Relaxed structures from a DFT study of gaseous (SiMe2OMe)2O; name: 1,3-dimethoxytetramethyldisiloxane

They can include metastable forms and fragments. An ion may have rearranged or come apart. Learned potentials proposed many of the starting structures.

The neutral form of the molecule with SMILES CO[Si](C)(C)O[Si](C)(C)OC (6 C, 18 H, 3 O and 2 Si atoms, singlet), relaxed in ωB97X-D3(BJ):
29
pbc="F F F"
C -1.211 -1.574 1.75
O -1.799 -1.161 0.529
Si -1.582 0.336 -0.124
C -2.738 0.442 -1.567
C -1.897 1.656 1.153
O -0.047 0.509 -0.676
Si 1.52 0.269 -0.267
C 1.932 1.124 1.329
C 2.552 0.872 -1.69
O 1.779 -1.337 0.011
C 1.364 -2.333 -0.907
H -0.112 -1.629 1.669
H -1.593 -2.577 1.998
H -1.475 -0.892 2.577
H -3.786 0.357 -1.24
H -2.616 1.401 -2.095
H -2.536 -0.37 -2.283
H -1.817 2.654 0.693
H -2.905 1.56 1.586
H -1.166 1.613 1.975
H 1.737 2.206 1.256
H 1.328 0.721 2.157
H 2.993 0.982 1.586
H 2.303 0.335 -2.619
H 3.625 0.729 -1.488
H 2.375 1.944 -1.868
H 1.757 -3.304 -0.568
H 1.752 -2.14 -1.923
H 0.264 -2.393 -0.955

The cation of the molecule with SMILES CO[Si](C)(C)O[Si](C)(C)OC (6 C, 18 H, 3 O and 2 Si atoms, charge +1, doublet), relaxed in ωB97X-D3(BJ):
29
pbc="F F F"
C -1.447 0.893 1.824
O -1.255 -0.414 1.588
Si -1.525 -1.144 0.077
C -3.231 -0.798 -0.52
C -1.081 -2.914 0.292
O -0.447 -0.36 -0.912
Si 1.041 0.253 -0.826
C 1.598 1.022 -2.393
C 2.252 -0.812 0.059
O 0.737 1.635 0.283
C 1.808 2.417 0.89
H -2.229 1.416 1.252
H -0.064 1.5 0.918
H -1.254 1.207 2.857
H -3.979 -1.214 0.173
H -3.426 0.279 -0.638
H -3.382 -1.271 -1.503
H -1.772 -3.399 0.999
H -1.149 -3.448 -0.669
H -0.058 -3.032 0.682
H 1.757 0.232 -3.145
H 0.841 1.717 -2.786
H 2.552 1.559 -2.277
H 3.229 -0.318 0.175
H 1.883 -1.102 1.056
H 2.42 -1.734 -0.521
H 2.544 2.622 0.104
H 2.261 1.85 1.713
H 1.373 3.359 1.247

The anion of the molecule with SMILES CO[Si](C)(C)O[Si](C)(C)OC (6 C, 18 H, 3 O and 2 Si atoms, charge -1, doublet), relaxed in ωB97X-D3(BJ):
29
pbc="F F F"
C -1.342 -2.051 -0.854
O -2.046 -0.817 -0.931
Si -1.512 0.544 -0.155
C -2.92 1.757 -0.38
C -1.243 0.158 1.655
O -0.181 1.201 -0.81
Si 1.426 0.67 -0.655
C 2.191 1.956 0.51
C 2.146 1.015 -2.371
O 1.528 -0.814 -0.16
C 1.172 -3.149 1.939
H -0.253 -1.893 -0.762
H -1.561 -2.635 -1.765
H -1.69 -2.635 0.019
H -3.855 1.371 0.059
H -2.68 2.721 0.098
H -3.093 1.942 -1.452
H -1.018 1.08 2.218
H -2.131 -0.317 2.106
H -0.378 -0.516 1.752
H 2.031 2.987 0.151
H 1.742 1.865 1.514
H 3.277 1.788 0.615
H 1.665 0.36 -3.116
H 3.229 0.805 -2.386
H 1.989 2.063 -2.68
H 1.372 -2.339 1.217
H 1.989 -3.713 2.402
H 0.146 -3.405 2.223

The neutral form of the molecule with SMILES CO[Si](C)O[Si](C)(C)OC (5 C, 15 H, 3 O and 2 Si atoms, doublet), relaxed in ωB97X-D3(BJ):
25
pbc="F F F"
C 0.801 1.178 -2.414
O -0.511 1.38 -1.911
Si -1.497 0.219 -1.274
C -3.154 1.039 -1.011
O -0.945 -0.312 0.179
Si 0.413 -0.323 1.11
C 0.89 1.406 1.578
C 0.054 -1.405 2.576
O 1.675 -0.921 0.23
C 1.605 -2.175 -0.423
H 0.789 0.509 -3.291
H 1.467 0.745 -1.648
H 1.203 2.154 -2.724
H -3.02 1.911 -0.349
H -3.861 0.342 -0.537
H -3.579 1.385 -1.965
H 0.108 1.867 2.202
H 1.834 1.416 2.146
H 1.019 2.028 0.679
H -0.787 -0.996 3.158
H 0.93 -1.472 3.24
H -0.222 -2.425 2.266
H 0.831 -2.174 -1.212
H 1.376 -2.992 0.285
H 2.58 -2.385 -0.889

The cation of the molecule with SMILES CO[Si](C)O[Si](C)(C)OC (5 C, 15 H, 3 O and 2 Si atoms, charge +1, singlet), relaxed in ωB97X-D3(BJ):
25
pbc="F F F"
C 2.932 0.52 0.696
O 2.367 -0.589 -0.014
Si 0.861 -1.111 -0.011
C 0.677 -2.717 -0.848
O -0.019 -0.82 1.35
Si -1.086 0.318 0.792
C -2.811 -0.257 0.59
C -0.83 2.016 1.427
O -0.202 0.122 -0.747
C -0.288 0.715 -2.065
H 2.717 1.458 0.16
H 2.531 0.572 1.72
H 4.019 0.373 0.739
H -0.381 -2.998 -0.948
H 1.143 -2.694 -1.845
H 1.188 -3.497 -0.261
H -3.397 0.449 -0.021
H -2.857 -1.254 0.128
H -3.297 -0.317 1.578
H -1.399 2.753 0.837
H 0.233 2.298 1.423
H -1.196 2.078 2.465
H -1.087 0.218 -2.631
H -0.499 1.786 -1.951
H 0.681 0.578 -2.563

The anion of the molecule with SMILES CO[Si](C)O[Si](C)(C)OC (5 C, 15 H, 3 O and 2 Si atoms, charge -1, singlet), relaxed in ωB97X-D3(BJ):
25
pbc="F F F"
C 0.829 0.933 -2.509
O -0.285 1.189 -1.706
Si -1.526 -0.013 -1.46
C -2.841 1.235 -0.797
O -1.038 -0.632 0.111
Si 0.226 -0.377 1.067
C 0.506 1.4 1.562
C 0.014 -1.439 2.604
O 1.657 -0.84 0.338
C 1.682 -1.971 -0.504
H 0.666 0.063 -3.179
H 1.73 0.725 -1.898
H 1.052 1.811 -3.149
H -2.398 1.915 -0.045
H -3.681 0.693 -0.327
H -3.25 1.846 -1.622
H -0.346 1.774 2.153
H 1.425 1.513 2.161
H 0.586 2.01 0.65
H -0.91 -1.162 3.139
H 0.866 -1.322 3.296
H -0.066 -2.504 2.33
H 0.87 -1.941 -1.252
H 1.582 -2.911 0.073
H 2.651 -1.997 -1.034

The neutral form of the molecule with SMILES CO[Si](C)(C)O[Si](C)C (5 C, 15 H, 2 O and 2 Si atoms, doublet), relaxed in ωB97X-D3(BJ):
24
pbc="F F F"
C 2.675 0.117 -0.647
O 1.845 0.501 0.432
Si 0.593 -0.433 0.964
C -0.195 0.523 2.344
C 1.188 -2.113 1.491
O -0.484 -0.665 -0.26
Si -1.014 0.18 -1.575
C -2.733 -0.44 -1.99
C -1.035 2.014 -1.175
H 2.096 0.003 -1.581
H 3.197 -0.834 -0.442
H 3.433 0.9 -0.802
H -0.514 1.516 1.994
H 0.512 0.666 3.175
H -1.08 -0.007 2.731
H 1.936 -2.035 2.296
H 1.642 -2.659 0.65
H 0.346 -2.718 1.863
H -3.141 0.091 -2.864
H -3.407 -0.268 -1.132
H -2.727 -1.518 -2.211
H -1.742 2.21 -0.35
H -0.038 2.36 -0.863
H -1.353 2.607 -2.048

The cation of the molecule with SMILES CO[Si](C)(C)O[Si](C)C (5 C, 15 H, 2 O and 2 Si atoms, charge +1, singlet), relaxed in ωB97X-D3(BJ):
24
pbc="F F F"
C -1.409 0.983 -1.262
O -0.446 0.311 -0.418
Si -0.496 -1.149 0.616
C -1.703 -0.893 1.969
C -0.719 -2.629 -0.438
O 1.069 -0.751 0.969
Si 1.251 0.618 0.061
C 1.343 2.187 1.002
C 2.334 0.457 -1.406
H -2.231 1.358 -0.638
H -0.904 1.82 -1.762
H -1.78 0.271 -2.011
H -2.738 -0.926 1.592
H -1.54 0.064 2.486
H -1.599 -1.701 2.711
H -0.003 -2.646 -1.273
H -1.743 -2.683 -0.84
H -0.557 -3.537 0.167
H 0.602 2.218 1.814
H 1.19 3.056 0.343
H 2.345 2.288 1.45
H 2.199 1.304 -2.097
H 2.147 -0.482 -1.948
H 3.389 0.461 -1.086

The anion of the molecule with SMILES CO[Si](C)(C)O[Si](C)C (5 C, 15 H, 2 O and 2 Si atoms, charge -1, singlet), relaxed in ωB97X-D3(BJ):
24
pbc="F F F"
C -1.98 0.131 1.952
O -2.12 0.673 0.655
Si -1.144 0.14 -0.589
C -1.671 1.205 -2.034
C -1.567 -1.657 -0.923
O 0.419 0.34 -0.294
Si 1.571 -0.539 0.718
C 2.366 1.004 1.578
C 2.942 -0.803 -0.625
H -0.931 -0.132 2.181
H -2.331 0.872 2.691
H -2.59 -0.786 2.067
H -1.46 2.265 -1.82
H -2.749 1.1 -2.24
H -1.112 0.923 -2.941
H -2.646 -1.794 -1.108
H -1.009 -2.024 -1.801
H -1.265 -2.275 -0.063
H 3.285 0.705 2.117
H 2.633 1.787 0.841
H 1.68 1.452 2.32
H 3.879 -1.147 -0.147
H 2.646 -1.574 -1.359
H 3.155 0.134 -1.176

The neutral form of the molecule with SMILES CO[Si](C)(C)O[Si](C)(C)[O] (5 C, 15 H, 3 O and 2 Si atoms, doublet), relaxed in ωB97X-D3(BJ):
25
pbc="F F F"
C -0.795 0.931 2.473
O -0.736 -0.295 1.762
Si -1.185 -0.444 0.184
C -1.159 -2.261 -0.184
C -2.839 0.343 -0.128
O -0.093 0.33 -0.78
Si 1.497 0.692 -0.675
C 2.434 -0.717 0.103
C 2.083 1.201 -2.364
O 1.79 1.997 0.332
H -1.833 1.301 2.546
H -0.173 1.706 1.995
H -0.418 0.759 3.493
H -0.174 -2.692 0.052
H -1.371 -2.449 -1.248
H -1.913 -2.794 0.417
H -2.805 1.428 0.061
H -3.617 -0.097 0.515
H -3.14 0.198 -1.178
H 3.51 -0.497 0.169
H 2.049 -0.922 1.113
H 2.297 -1.625 -0.506
H 1.883 0.391 -3.083
H 3.161 1.417 -2.361
H 1.547 2.099 -2.708

The cation of the molecule with SMILES CO[Si](C)(C)O[Si](C)(C)[O] (5 C, 15 H, 3 O and 2 Si atoms, charge +1, singlet), relaxed in ωB97X-D3(BJ):
25
pbc="F F F"
C -0.825 0.61 1.947
O -0.221 0.052 0.754
Si -0.79 -0.965 -0.598
C -1.154 -2.652 0.01
C -2.119 -0.086 -1.5
O 0.742 -0.738 -1.185
Si 1.393 0.197 0.003
C 2.681 -0.517 1.074
C 1.012 2.557 -1.315
O 1.679 1.723 -0.359
H -0.848 -0.159 2.73
H -1.841 0.944 1.699
H -0.219 1.467 2.266
H -0.323 -3.059 0.605
H -1.321 -3.324 -0.848
H -2.072 -2.665 0.62
H -1.837 0.95 -1.737
H -3.057 -0.08 -0.922
H -2.325 -0.609 -2.449
H 3.625 -0.591 0.511
H 2.864 0.126 1.948
H 2.403 -1.525 1.417
H 0.794 1.997 -2.236
H 1.679 3.396 -1.551
H 0.078 2.95 -0.884

The anion of the molecule with SMILES CO[Si](C)(C)O[Si](C)(C)[O] (5 C, 15 H, 3 O and 2 Si atoms, charge -1, singlet), relaxed in ωB97X-D3(BJ):
25
pbc="F F F"
C -1.301 0.106 2.512
O -1.214 -1.065 1.708
Si -0.902 -0.986 0.082
C -1.13 -2.755 -0.489
C -2.147 0.148 -0.731
O 0.613 -0.538 -0.282
Si 1.253 1.039 -0.213
C 2.988 0.748 0.493
C 1.504 1.471 -2.045
O 0.341 2.025 0.589
H -2.36 0.413 2.618
H -0.722 0.944 2.079
H -0.913 -0.131 3.519
H -0.416 -3.416 0.028
H -0.947 -2.837 -1.573
H -2.15 -3.116 -0.277
H -1.943 1.177 -0.395
H -3.183 -0.13 -0.474
H -2.038 0.121 -1.828
H 3.566 1.688 0.498
H 2.911 0.393 1.535
H 3.55 -0.005 -0.087
H 2.096 0.704 -2.575
H 2.02 2.442 -2.148
H 0.524 1.559 -2.545

The neutral form of the molecule with SMILES [CH2]O[Si](C)(C)O[Si](C)(C)OC (6 C, 17 H, 3 O and 2 Si atoms, doublet), relaxed in ωB97X-D3(BJ):
28
pbc="F F F"
C -1.098 2.348 -0.915
O -1.59 1.514 0.035
Si -1.607 -0.151 -0.136
C -2.819 -0.613 -1.462
C -2.046 -0.808 1.538
O -0.128 -0.646 -0.616
Si 1.427 -0.599 -0.075
C 2.115 -2.318 -0.136
C 2.358 0.61 -1.139
O 1.471 -0.137 1.506
C 1.345 1.204 1.948
H -1.332 3.407 -0.783
H -0.834 1.939 -1.896
H -3.837 -0.288 -1.196
H -2.55 -0.145 -2.422
H -2.833 -1.704 -1.611
H -1.272 -0.538 2.271
H -3.011 -0.404 1.881
H -2.122 -1.907 1.512
H 2.042 -2.732 -1.154
H 3.173 -2.331 0.17
H 1.556 -2.979 0.544
H 3.4 0.724 -0.802
H 1.874 1.599 -1.122
H 2.373 0.263 -2.185
H 1.428 1.215 3.046
H 0.373 1.638 1.663
H 2.147 1.84 1.534

The cation of the molecule with SMILES [CH2]O[Si](C)(C)O[Si](C)(C)OC (6 C, 17 H, 3 O and 2 Si atoms, charge +1, singlet), relaxed in ωB97X-D3(BJ):
28
pbc="F F F"
C 0.202 0.282 -1.804
O -0.728 -0.666 -1.547
Si -1.701 -0.508 -0.16
C -2.236 -2.196 0.32
C -3.044 0.711 -0.473
O -0.619 0.128 0.928
Si 0.904 0.656 0.849
C 1.053 2.484 0.816
C 2.048 -0.229 1.977
O 1.352 0.151 -0.841
C 2.167 -1.04 -1.083
H -0.134 1.32 -1.649
H 0.65 0.157 -2.799
H -2.863 -2.639 -0.47
H -1.377 -2.861 0.492
H -2.833 -2.159 1.244
H -2.656 1.684 -0.814
H -3.741 0.333 -1.238
H -3.619 0.887 0.45
H 0.769 2.88 1.805
H 2.09 2.795 0.615
H 0.393 2.956 0.073
H 3.098 0.066 1.829
H 1.96 -1.323 1.906
H 1.772 0.055 3.007
H 3.038 -0.977 -0.424
H 2.484 -1.009 -2.133
H 1.572 -1.94 -0.879

The anion of the molecule with SMILES [CH2]O[Si](C)(C)O[Si](C)(C)OC (6 C, 17 H, 3 O and 2 Si atoms, charge -1, singlet), relaxed in ωB97X-D3(BJ):
28
pbc="F F F"
C -0.606 1.028 0.89
O -1.843 0.59 0.288
Si -1.631 -0.727 -0.698
C -2.219 -0.28 -2.429
C -2.738 -2.12 -0.084
O -0.073 -1.076 -0.627
Si 0.991 0.023 0.441
C 1.492 -1.494 1.465
C 2.008 0.465 -1.113
O 1.942 1.087 1.56
C 2.077 2.45 1.357
H -0.714 0.993 1.991
H -0.46 2.092 0.631
H -3.274 0.041 -2.423
H -1.608 0.545 -2.83
H -2.123 -1.141 -3.113
H -2.442 -2.412 0.937
H -3.796 -1.81 -0.062
H -2.651 -3.008 -0.732
H 1.771 -2.323 0.795
H 2.313 -1.282 2.167
H 0.616 -1.838 2.042
H 2.934 1.025 -0.907
H 1.392 1.047 -1.822
H 2.264 -0.475 -1.628
H 3.098 2.793 1.633
H 1.364 3.048 1.97
H 1.917 2.759 0.3

The neutral form of the molecule with SMILES CO[Si](C)(C)[O] (3 C, 9 H, 2 O and 1 Si atoms, doublet), relaxed in ωB97X-D3(BJ):
15
pbc="F F F"
C 1.756 -1.46 -0.02
O 1.198 -0.258 0.484
Si -0.083 0.482 -0.228
C -0.384 2.034 0.741
C -1.551 -0.663 -0.37
O 0.21 0.856 -1.833
H 2.012 -1.366 -1.09
H 1.06 -2.308 0.104
H 2.676 -1.681 0.542
H -0.56 1.79 1.8
H -1.258 2.575 0.35
H 0.492 2.699 0.688
H -2.432 -0.128 -0.756
H -1.792 -1.063 0.628
H -1.344 -1.511 -1.04

The cation of the molecule with SMILES CO[Si](C)(C)[O] (3 C, 9 H, 2 O and 1 Si atoms, charge +1, singlet), relaxed in ωB97X-D3(BJ):
15
pbc="F F F"
C 2.605 -0.261 0.827
O 1.264 -0.818 0.847
Si -0.102 -0.384 0.223
C -1.567 -1.418 0.51
C -1.132 1.67 -1.357
O -0.121 0.935 -0.626
H 2.626 0.665 0.237
H 2.892 -0.065 1.868
H 3.267 -1.017 0.388
H -1.3 -2.293 1.121
H -1.984 -1.755 -0.453
H -2.343 -0.832 1.029
H -2.108 1.169 -1.283
H -0.81 1.725 -2.405
H -1.187 2.678 -0.926

The anion of the molecule with SMILES CO[Si](C)(C)[O] (3 C, 9 H, 2 O and 1 Si atoms, charge -1, singlet), relaxed in ωB97X-D3(BJ):
15
pbc="F F F"
C 2.132 0.265 0.805
O 0.808 -0.165 0.956
Si -0.124 -0.384 -0.462
C -1.55 -1.426 0.233
C -0.872 1.345 -0.766
O 0.666 -0.969 -1.676
H 2.195 1.358 0.612
H 2.695 0.063 1.738
H 2.634 -0.251 -0.034
H -1.187 -2.435 0.492
H -2.35 -1.537 -0.52
H -1.985 -0.971 1.14
H -1.404 1.731 0.123
H -1.581 1.315 -1.612
H -0.075 2.062 -1.03
